Relaxed structures: P63/mmc Ta4AlC3(0001) on P63/mmc Ru(10-11)

6 cells of Ta4AlC3(0001) on 4 of Ru(10-11), with [1-100] along [1-210]; the film is strained by +4.0% and −0.1% in the plane and −1.6% along its normal. The learned potential PET-MAD placed the film on the substrate, for up to three pairs of terminations. DFT then relaxed up to 6 Å on each side of the interface, with the rest of the substrate held and the rest of the film rigid, and the same atoms of each slab alone.

The interface (6 Al, 18 C, 48 Ru and 24 Ta atoms), relaxed in r2SCAN+rVV10:
96
Lattice="-5.3983 0 0 0 -9.7305 0 0 0 35.84" pbc="T T F"
Ru -2.7 -5.038 6.82
Ru -0.001 -5.038 6.82
Ru -4.05 -0.173 6.82
Ru -1.351 -0.173 6.82
Ru -4.049 -7.259 7.104
Ru -1.35 -7.259 7.104
Ru -2.699 -2.393 7.104
Ru 0 -2.393 7.104
Ru -2.701 -8.813 8.776
Ru -0.002 -8.813 8.776
Ru -4.051 -3.947 8.776
Ru -1.352 -3.947 8.776
Ru -2.7 -6.187 9.08
Ru 0 -6.187 9.08
Ru -4.049 -1.321 9.08
Ru -1.35 -1.321 9.08
Ru -4.049 -7.674 10.829
Ru -1.35 -7.674 10.829
Ru -2.7 -2.808 10.829
Ru -0.001 -2.808 10.829
Ru -4.049 -5.054 11.166
Ru -1.35 -5.054 11.166
Ru -2.7 -0.189 11.166
Ru 0 -0.189 11.166
Ru -5.393 -6.545 12.862
Ru -2.693 -6.537 12.872
Ru -4.057 -1.674 12.869
Ru -1.355 -1.682 12.863
Ru -4.031 -8.775 13.204
Ru -1.344 -8.788 13.198
Ru -2.721 -3.912 13.209
Ru -0.003 -3.92 13.203
Ru -4.062 -5.409 14.915
Ru -1.351 -5.374 14.901
Ru -2.687 -0.549 14.905
Ru -0.003 -0.52 14.899
Ru -2.623 -7.673 15.243
Ru -4.12 -2.801 15.245
Ru -5.395 -7.669 15.29
Ru -1.359 -2.813 15.314
Ru -4.033 -9.162 16.904
Ru -2.726 -4.287 16.95
Ru -1.361 -9.172 17.067
Ru -5.376 -4.309 17.069
Ru -3.956 -6.597 17.193
Ru -2.794 -1.701 17.22
Ru -1.281 -6.497 17.258
Ru -0.064 -1.636 17.271
Ta -2.009 -7.797 19.343
Ta -4.56 -2.941 19.339
Ta -4.68 -9.456 19.37
Ta -1.921 -4.586 19.389
Ta -4.733 -6.126 19.46
Ta -1.887 -1.264 19.468
C -2.859 -9.409 20.588
C -0.175 -7.803 20.552
C -2.859 -6.162 20.593
C -0.133 -4.506 20.629
C -2.792 -2.93 20.603
C -0.086 -1.333 20.637
Ta -3.742 -7.798 21.84
Ta -0.986 -2.929 21.84
Ta -1.032 -9.39 21.863
Ta -1.055 -6.184 21.869
Ta -3.723 -4.528 21.855
Ta -3.706 -1.317 21.854
C -4.617 -9.413 23.182
C -1.927 -7.794 23.179
C -4.623 -6.169 23.185
C -1.917 -4.547 23.189
C -4.608 -2.927 23.192
C -1.912 -1.301 23.195
Ta -2.805 -9.414 24.485
Ta -0.106 -7.792 24.485
Ta -2.805 -6.17 24.485
Ta -0.106 -4.549 24.485
Ta -2.805 -2.927 24.485
Ta -0.106 -1.305 24.485
C -0.999 -9.412 25.758
C -3.698 -7.791 25.758
C -0.999 -6.169 25.758
C -3.698 -4.547 25.758
C -0.999 -2.925 25.758
C -3.698 -1.304 25.758
Ta -4.586 -9.41 26.921
Ta -1.887 -7.788 26.921
Ta -4.586 -6.166 26.921
Ta -1.887 -4.544 26.921
Ta -4.586 -2.923 26.921
Ta -1.887 -1.301 26.921
Al -2.768 -9.414 29.085
Al -0.069 -7.792 29.085
Al -2.768 -6.17 29.085
Al -0.069 -4.549 29.085
Al -2.768 -2.927 29.085
Al -0.069 -1.305 29.085

The strained slab of P63/mmc Ta4AlC3(0001) alone (6 Al, 18 C and 24 Ta atoms), relaxed in r2SCAN+rVV10:
48
Lattice="-5.3983 0 0 0 -9.7305 0 0 0 23.04" pbc="T T F"
Ta -4.636 -9.424 6.695
Ta -1.937 -7.802 6.695
Ta -4.636 -6.18 6.695
Ta -1.937 -4.558 6.695
Ta -4.636 -2.937 6.695
Ta -1.937 -1.315 6.695
C -2.821 -9.424 7.823
C -0.122 -7.802 7.823
C -2.821 -6.18 7.823
C -0.122 -4.559 7.823
C -2.821 -2.937 7.823
C -0.122 -1.315 7.823
Ta -1.006 -9.424 9.11
Ta -3.706 -7.802 9.11
Ta -1.006 -6.18 9.11
Ta -3.705 -4.559 9.109
Ta -1.006 -2.937 9.109
Ta -3.705 -1.315 9.11
C -4.597 -9.424 10.439
C -1.897 -7.802 10.439
C -4.597 -6.18 10.439
C -1.897 -4.559 10.439
C -4.597 -2.937 10.439
C -1.897 -1.315 10.439
Ta -2.783 -9.425 11.733
Ta -0.084 -7.803 11.733
Ta -2.783 -6.181 11.733
Ta -0.084 -4.56 11.733
Ta -2.783 -2.938 11.733
Ta -0.084 -1.316 11.733
C -0.977 -9.423 13.006
C -3.676 -7.802 13.006
C -0.977 -6.18 13.006
C -3.676 -4.558 13.006
C -0.977 -2.936 13.006
C -3.676 -1.315 13.006
Ta -4.564 -9.421 14.17
Ta -1.865 -7.799 14.17
Ta -4.564 -6.177 14.17
Ta -1.865 -4.555 14.17
Ta -4.564 -2.933 14.17
Ta -1.865 -1.312 14.17
Al -2.746 -9.425 16.334
Al -0.047 -7.803 16.334
Al -2.746 -6.181 16.334
Al -0.047 -4.56 16.334
Al -2.746 -2.938 16.334
Al -0.047 -1.316 16.334

The interface (6 Al, 18 C, 48 Ru and 24 Ta atoms), relaxed in r2SCAN+rVV10:
96
Lattice="-5.3983 0 0 0 -9.7305 0 0 0 35.84" pbc="T T F"
Ru -2.7 -5.038 6.98
Ru -0.001 -5.038 6.98
Ru -4.05 -0.173 6.98
Ru -1.351 -0.173 6.98
Ru -4.049 -7.259 7.264
Ru -1.35 -7.259 7.264
Ru -2.699 -2.393 7.264
Ru 0 -2.393 7.264
Ru -2.701 -8.813 8.936
Ru -0.002 -8.813 8.936
Ru -4.051 -3.947 8.936
Ru -1.352 -3.947 8.936
Ru -2.7 -6.187 9.24
Ru 0 -6.187 9.24
Ru -4.049 -1.321 9.24
Ru -1.35 -1.321 9.24
Ru -4.049 -7.674 10.99
Ru -1.35 -7.674 10.99
Ru -2.7 -2.808 10.99
Ru -0.001 -2.808 10.99
Ru -4.049 -5.054 11.326
Ru -1.35 -5.054 11.326
Ru -2.7 -0.189 11.326
Ru 0 -0.189 11.326
Ru -2.702 -6.539 13.014
Ru -0.004 -6.542 13.025
Ru -4.048 -1.678 13.029
Ru -1.347 -1.675 13.025
Ru -4.05 -8.787 13.364
Ru -1.363 -8.787 13.365
Ru -5.389 -3.922 13.359
Ru -2.693 -3.916 13.369
Ru -4.041 -5.39 15.064
Ru -1.344 -5.379 15.051
Ru -2.704 -0.546 15.065
Ru -0.01 -0.508 15.074
Ru -2.712 -7.661 15.408
Ru -0.022 -7.641 15.442
Ru -1.314 -2.792 15.44
Ru -4.053 -2.785 15.456
Ru -4.028 -9.165 17.116
Ru -1.381 -9.174 17.092
Ru -2.692 -4.352 17.119
Ru -5.388 -4.291 17.119
Ru -4.11 -6.545 17.364
Ru -1.383 -6.534 17.409
Ru -2.641 -1.735 17.368
Ru -5.348 -1.607 17.473
Al -3.924 -3.154 19.093
Al -1.212 -3.142 19.091
Al -0.175 -8.532 19.157
Al -2.836 -7.493 19.226
Al -0.012 -5.603 19.339
Al -2.989 -0.394 19.323
Ta -2.268 -5.518 21.415
Ta -4.989 -0.684 21.439
Ta -2.236 -8.78 21.544
Ta -4.924 -7.16 21.52
Ta -5.019 -3.915 21.508
Ta -2.332 -2.273 21.477
C -4.081 -8.817 22.664
C -1.37 -7.108 22.654
C -4.063 -5.519 22.666
C -1.42 -3.915 22.67
C -4.103 -2.281 22.675
C -1.379 -0.694 22.672
Ta -0.487 -8.78 23.934
Ta -3.186 -7.148 23.932
Ta -0.5 -5.539 23.929
Ta -3.198 -3.916 23.922
Ta -0.504 -2.288 23.92
Ta -3.198 -0.669 23.932
C -2.301 -8.778 25.248
C -5 -7.156 25.248
C -2.301 -5.534 25.248
C -5 -3.913 25.248
C -2.301 -2.291 25.248
C -5 -0.669 25.248
Ta -4.12 -8.775 26.549
Ta -1.421 -7.154 26.549
Ta -4.12 -5.532 26.549
Ta -1.421 -3.91 26.549
Ta -4.12 -2.288 26.549
Ta -1.421 -0.667 26.549
C -0.529 -8.776 27.817
C -3.228 -7.155 27.817
C -0.529 -5.533 27.817
C -3.228 -3.911 27.817
C -0.529 -2.289 27.817
C -3.228 -0.668 27.817
Ta -2.336 -8.776 28.983
Ta -5.035 -7.154 28.983
Ta -2.336 -5.532 28.983
Ta -5.035 -3.91 28.983
Ta -2.336 -2.289 28.983
Ta -5.035 -0.667 28.983

The strained slab of P63/mmc Ta4AlC3(0001) alone (6 Al, 18 C and 24 Ta atoms), relaxed in r2SCAN+rVV10:
48
Lattice="-5.3983 0 0 0 -9.7305 0 0 0 23.04" pbc="T T F"
Al -0.478 -8.81 6.638
Al -3.174 -7.189 6.639
Al -0.476 -5.566 6.639
Al -3.176 -3.944 6.638
Al -0.476 -2.324 6.638
Al -3.175 -0.7 6.639
Ta -2.29 -8.81 8.837
Ta -4.989 -7.188 8.836
Ta -2.289 -5.567 8.836
Ta -4.989 -3.945 8.836
Ta -2.289 -2.323 8.836
Ta -4.989 -0.701 8.836
C -4.099 -8.81 10.026
C -1.4 -7.188 10.026
C -4.099 -5.567 10.026
C -1.4 -3.945 10.026
C -4.099 -2.323 10.026
C -1.4 -0.702 10.026
Ta -0.501 -8.81 11.292
Ta -3.201 -7.189 11.292
Ta -0.502 -5.567 11.292
Ta -3.201 -3.945 11.292
Ta -0.502 -2.323 11.292
Ta -3.201 -0.702 11.292
C -2.315 -8.81 12.599
C -5.014 -7.189 12.599
C -2.315 -5.567 12.599
C -5.014 -3.945 12.599
C -2.315 -2.323 12.599
C -5.014 -0.702 12.599
Ta -4.134 -8.808 13.9
Ta -1.435 -7.186 13.9
Ta -4.134 -5.564 13.9
Ta -1.435 -3.943 13.9
Ta -4.134 -2.321 13.9
Ta -1.435 -0.699 13.9
C -0.543 -8.809 15.168
C -3.242 -7.187 15.168
C -0.543 -5.565 15.168
C -3.242 -3.943 15.168
C -0.543 -2.322 15.168
C -3.242 -0.7 15.168
Ta -2.349 -8.808 16.335
Ta -5.048 -7.186 16.335
Ta -2.349 -5.564 16.335
Ta -5.048 -3.943 16.335
Ta -2.349 -2.321 16.335
Ta -5.048 -0.699 16.335
